Relaxed structures from a DFT study of Au on Si's site in SiC (P63mc)

They can include metastable forms and reference structures, such as a clean host or a free molecule. Learned potentials proposed many of the starting structures, and made any amorphous part.

A periodic cell (AuC200Si199, charge -1, net moment 2 μB), relaxed in r2SCAN:
400
Lattice="15.3893 0 0 -7.6947 13.3275 0 0 0 20.1545" pbc="T T T"
Si 6.155 0 -0.001
Si 9.233 0 -0.002
Si 7.694 2.667 -0.001
Si 3.079 5.332 -0.002
Si 6.156 5.332 0
Si 9.232 5.332 0
Si -4.618 7.997 0
Si 4.617 7.997 0
Si 7.694 7.997 0.001
Si -6.157 10.662 0
Si -3.079 10.662 -0.001
Si -0.001 10.662 -0.002
Si 3.078 10.662 -0.001
Si 6.155 10.662 0
C 6.156 0 1.886
C 9.233 0 1.886
C 1.541 2.664 1.881
C 4.622 2.668 1.878
C 7.694 2.667 1.886
C 10.766 2.668 1.878
C 13.847 2.664 1.881
C -0.001 5.334 1.881
C 3.079 5.333 1.883
C 6.156 5.332 1.889
C 9.232 5.332 1.888
C 12.309 5.333 1.883
C -4.618 7.997 1.888
C -1.544 8.001 1.878
C 1.543 8.001 1.878
C 4.617 7.997 1.889
C 7.694 7.997 1.889
C -6.156 10.662 1.889
C -3.079 10.662 1.886
C -0.001 10.663 1.886
C 3.078 10.662 1.886
C 6.155 10.662 1.888
C -4.616 13.322 1.878
C 4.615 13.322 1.878
C 7.694 13.325 1.883
Si -0.001 1.775 2.513
Si 3.086 1.772 2.503
Si 6.156 1.778 2.517
Si 9.232 1.778 2.517
Si 12.302 1.772 2.503
Si -1.541 4.444 2.513
Si 1.54 4.444 2.513
Si 4.616 4.442 2.518
Si 7.694 4.443 2.52
Si 10.772 4.442 2.518
Si -3.078 7.108 2.518
Si -0.001 7.119 2.503
Si 3.076 7.108 2.518
Si 6.155 7.108 2.521
Si 9.233 7.108 2.521
Si -4.617 9.774 2.52
Si -1.54 9.774 2.517
Si 1.539 9.774 2.517
Si 4.616 9.774 2.52
Si 7.694 9.774 2.521
Si -6.156 12.44 2.518
Si -3.078 12.439 2.517
Si -0.001 12.439 2.518
Si 3.077 12.439 2.517
Si 6.155 12.44 2.518
C -0.001 1.774 4.4
C 3.097 1.766 4.377
C 6.159 1.777 4.411
C 9.229 1.777 4.411
C 12.291 1.766 4.377
C -1.543 4.445 4.399
C 1.541 4.445 4.4
C 4.616 4.442 4.413
C 7.694 4.443 4.415
C 10.772 4.442 4.413
C -3.078 7.109 4.413
C -0.001 7.131 4.377
C 3.077 7.109 4.413
C 6.155 7.108 4.416
C 9.233 7.108 4.416
C -4.617 9.774 4.415
C -1.541 9.777 4.411
C 1.539 9.777 4.411
C 4.616 9.774 4.415
C 7.694 9.774 4.416
C -6.156 12.44 4.413
C -3.076 12.437 4.411
C -0.001 12.439 4.412
C 3.075 12.437 4.411
C 6.154 12.44 4.413
Si -0.001 0.006 5.039
Si 3.081 0.002 5.033
Si 6.155 0 5.036
Si 9.233 0 5.036
Si 12.307 0.002 5.033
Si 1.549 2.659 5.008
Si 4.616 2.662 5.033
Si 7.694 2.665 5.037
Si 10.772 2.662 5.033
Si 13.838 2.659 5.008
Si -3.073 5.328 5.039
Si -0.001 5.344 5.008
Si 3.072 5.328 5.039
Si 6.154 5.33 5.04
Si 9.234 5.33 5.04
Si -4.615 7.996 5.04
Si -1.536 7.999 5.033
Si 1.535 7.999 5.033
Si 4.614 7.996 5.04
Si 7.694 7.997 5.04
Si -6.156 10.664 5.04
Si -3.077 10.663 5.037
Si -0.001 10.663 5.036
Si 3.076 10.663 5.037
Si 6.155 10.664 5.04
C 1.726 2.557 6.82
C 13.662 2.557 6.82
C -0.001 5.549 6.82
C -0.001 -0.001 6.928
C 6.158 -0.001 6.926
C 9.23 -0.001 6.926
C 4.642 2.663 6.925
C 7.694 2.665 6.927
C 10.746 2.663 6.925
C -3.079 5.332 6.928
C 3.078 5.332 6.928
C 6.156 5.333 6.929
C 9.232 5.333 6.929
C -1.55 8.021 6.925
C 1.549 8.021 6.925
C 4.618 7.998 6.929
C 7.694 7.997 6.928
C 10.77 7.998 6.929
C -3.078 10.663 6.927
C -0.001 10.666 6.926
C 3.077 10.663 6.927
C 6.155 10.661 6.929
C 9.233 10.661 6.929
C -4.602 13.307 6.925
C 4.601 13.307 6.925
Si 1.549 0.879 7.559
Si 4.619 0.888 7.557
Si 7.694 0.888 7.556
Si 10.77 0.888 7.556
Si 13.839 0.879 7.559
Si 3.091 3.55 7.559
Si 12.297 3.55 7.559
Au -0.001 3.554 7.604
Si 6.162 3.554 7.559
Si 9.226 3.554 7.559
Si -1.543 6.234 7.559
Si 1.541 6.234 7.559
Si 4.614 6.218 7.559
Si 7.694 6.22 7.558
Si 10.775 6.218 7.559
Si -3.082 8.891 7.559
Si -0.001 8.888 7.557
Si 3.08 8.891 7.559
Si 6.156 8.885 7.558
Si 9.233 8.885 7.558
Si -4.614 11.545 7.559
Si 4.613 11.545 7.559
Si -1.539 11.551 7.556
Si 1.538 11.551 7.556
Si 7.694 11.554 7.559
C 1.541 0.893 9.459
C 4.617 0.888 9.455
C 7.694 0.889 9.454
C 10.771 0.888 9.455
C 13.848 0.894 9.459
C 3.075 3.55 9.459
C 6.156 3.554 9.456
C 9.232 3.554 9.456
C 12.314 3.55 9.459
C -1.534 6.22 9.459
C 1.533 6.22 9.459
C 4.614 6.219 9.456
C 7.694 6.22 9.455
C 10.774 6.219 9.456
C -3.078 8.886 9.456
C -0.001 8.887 9.455
C 3.077 8.886 9.456
C 6.155 8.885 9.455
C 9.233 8.885 9.455
C -4.617 11.55 9.456
C -1.539 11.551 9.454
C 1.538 11.551 9.454
C 4.616 11.551 9.456
C 7.694 11.553 9.456
C 0 3.555 9.735
Si -0.001 0.01 10.076
Si 3.075 0.004 10.078
Si 6.154 0.001 10.076
Si 9.234 0.001 10.076
Si 12.314 0.004 10.078
Si -1.533 2.67 10.124
Si 1.532 2.67 10.124
Si 4.612 2.666 10.078
Si 7.694 2.666 10.077
Si 10.777 2.666 10.078
Si -3.07 5.327 10.076
Si 0 5.324 10.124
Si 3.069 5.327 10.076
Si 6.153 5.331 10.076
Si 9.235 5.331 10.076
Si -4.616 7.995 10.076
Si -1.537 7.993 10.078
Si 1.536 7.993 10.078
Si 4.615 7.995 10.076
Si 7.694 7.997 10.076
Si -6.157 10.664 10.076
Si -3.079 10.662 10.077
Si -0.001 10.661 10.076
Si 3.078 10.662 10.077
Si 6.156 10.664 10.076
C -0.001 0.002 11.971
C 3.081 -0.001 11.972
C 6.156 0 11.968
C 9.232 0 11.968
C 12.308 -0.001 11.972
C 1.562 2.652 12.016
C 4.619 2.664 11.972
C 7.694 2.665 11.968
C 10.769 2.664 11.972
C 13.826 2.652 12.016
C -3.077 5.331 11.971
C 3.076 5.331 11.971
C 6.155 5.331 11.968
C 9.233 5.331 11.968
C 0 5.359 12.016
C -4.617 7.997 11.968
C -1.539 8.001 11.972
C 1.538 8.001 11.972
C 4.616 7.997 11.968
C 7.694 7.997 11.967
C -6.156 10.663 11.968
C -3.078 10.663 11.968
C -0.001 10.663 11.968
C 3.077 10.663 11.968
C 6.155 10.663 11.968
Si 0 1.779 12.611
Si 3.086 1.772 12.619
Si 6.156 1.778 12.597
Si 9.232 1.778 12.597
Si 12.302 1.772 12.619
Si -1.538 4.442 12.611
Si 1.537 4.442 12.611
Si 4.614 4.442 12.597
Si 7.694 4.443 12.596
Si 10.774 4.442 12.597
Si -3.076 7.107 12.597
Si -0.001 7.119 12.619
Si 3.075 7.107 12.597
Si 6.155 7.108 12.596
Si 9.234 7.108 12.596
Si -4.617 9.774 12.596
Si -1.54 9.774 12.597
Si 1.539 9.774 12.597
Si 4.616 9.774 12.596
Si 7.694 9.775 12.596
Si -6.156 12.442 12.597
Si -3.078 12.439 12.597
Si -0.001 12.439 12.596
Si 3.077 12.439 12.597
Si 6.155 12.442 12.597
C -0.001 1.776 14.507
C 3.086 1.772 14.511
C 6.157 1.777 14.494
C 9.231 1.777 14.494
C 12.302 1.772 14.511
C -1.541 4.444 14.507
C 1.54 4.444 14.507
C 4.617 4.442 14.495
C 7.694 4.443 14.493
C 10.772 4.442 14.495
C -3.078 7.109 14.495
C -0.001 7.119 14.511
C 3.077 7.109 14.495
C 6.155 7.108 14.492
C 9.233 7.108 14.492
C -4.617 9.774 14.493
C -1.54 9.776 14.494
C 1.539 9.776 14.494
C 4.616 9.774 14.493
C 7.694 9.774 14.492
C -6.155 12.44 14.495
C -3.077 12.438 14.494
C -0.001 12.439 14.493
C 3.076 12.438 14.494
C 6.154 12.44 14.495
Si -0.001 0 15.119
Si 6.156 0 15.115
Si 9.233 0 15.115
Si 1.541 2.664 15.121
Si 4.62 2.665 15.121
Si 7.694 2.666 15.115
Si 10.769 2.665 15.121
Si 13.847 2.664 15.121
Si -3.079 5.332 15.119
Si -0.001 5.335 15.121
Si 3.078 5.332 15.119
Si 6.155 5.331 15.115
Si 9.233 5.331 15.115
Si -4.617 7.997 15.115
Si -1.54 8 15.121
Si 1.539 8 15.121
Si 4.616 7.997 15.115
Si 7.694 7.997 15.114
Si -6.156 10.663 15.115
Si -3.078 10.663 15.115
Si -0.001 10.663 15.115
Si 3.077 10.663 15.115
Si 6.155 10.663 15.115
Si -4.615 13.326 15.121
Si 4.614 13.326 15.121
C 6.156 0 17.005
C 9.233 0 17.005
C 1.54 2.665 17.009
C 4.619 2.667 17.009
C 7.694 2.666 17.004
C 10.769 2.667 17.009
C 13.849 2.665 17.009
C -0.001 5.333 17.009
C 3.079 5.333 17.008
C 6.156 5.332 17.004
C 9.232 5.332 17.004
C 12.309 5.333 17.008
C -4.618 7.997 17.004
C -1.542 7.999 17.009
C 1.541 7.999 17.009
C 4.617 7.997 17.004
C 7.694 7.997 17.004
C -6.157 10.661 17.004
C -3.079 10.662 17.004
C -0.001 10.663 17.005
C 3.078 10.662 17.004
C 6.156 10.661 17.004
C -4.617 13.325 17.009
C 4.616 13.325 17.009
C 7.694 13.326 17.008
Si 1.538 0.888 17.636
Si 4.617 0.889 17.636
Si 7.694 0.889 17.635
Si 10.771 0.889 17.636
Si 13.85 0.888 17.636
Si -0.001 3.554 17.636
Si 3.078 3.555 17.636
Si 6.157 3.556 17.636
Si 9.231 3.556 17.636
Si 12.31 3.555 17.636
Si -1.54 6.22 17.636
Si 1.539 6.22 17.636
Si 4.617 6.221 17.636
Si 7.694 6.22 17.635
Si 10.771 6.221 17.636
Si -3.08 8.886 17.636
Si -0.001 8.886 17.636
Si 3.079 8.886 17.636
Si 6.156 8.885 17.635
Si 9.233 8.885 17.635
Si -4.618 11.549 17.636
Si 4.617 11.549 17.636
Si 7.694 11.55 17.636
Si -1.54 11.551 17.635
Si 1.539 11.551 17.635
C 1.538 0.887 19.529
C 4.617 0.889 19.529
C 7.694 0.889 19.53
C 10.771 0.889 19.529
C 13.85 0.887 19.529
C -0.001 3.554 19.529
C 3.079 3.555 19.529
C 6.157 3.556 19.528
C 9.231 3.556 19.528
C 12.31 3.555 19.529
C -1.541 6.221 19.529
C 1.54 6.221 19.529
C 4.618 6.221 19.53
C 7.694 6.221 19.531
C 10.77 6.221 19.53
C -3.081 8.886 19.528
C -0.001 8.886 19.529
C 3.08 8.886 19.528
C 6.156 8.885 19.531
C 9.232 8.885 19.531
C -4.618 11.548 19.528
C 4.617 11.548 19.528
C 7.694 11.549 19.53
C -1.54 11.551 19.53
C 1.539 11.551 19.53
Si 4.619 2.668 20.15
Si 10.769 2.668 20.15
Si -1.542 7.998 20.15
Si 1.541 7.998 20.15
Si -4.618 13.325 20.15
Si 4.616 13.325 20.15
Si -0.001 -0.001 20.152
Si -1.54 2.666 20.152
Si 1.539 2.666 20.152
Si -3.08 5.332 20.152
Si -0.001 5.332 20.152
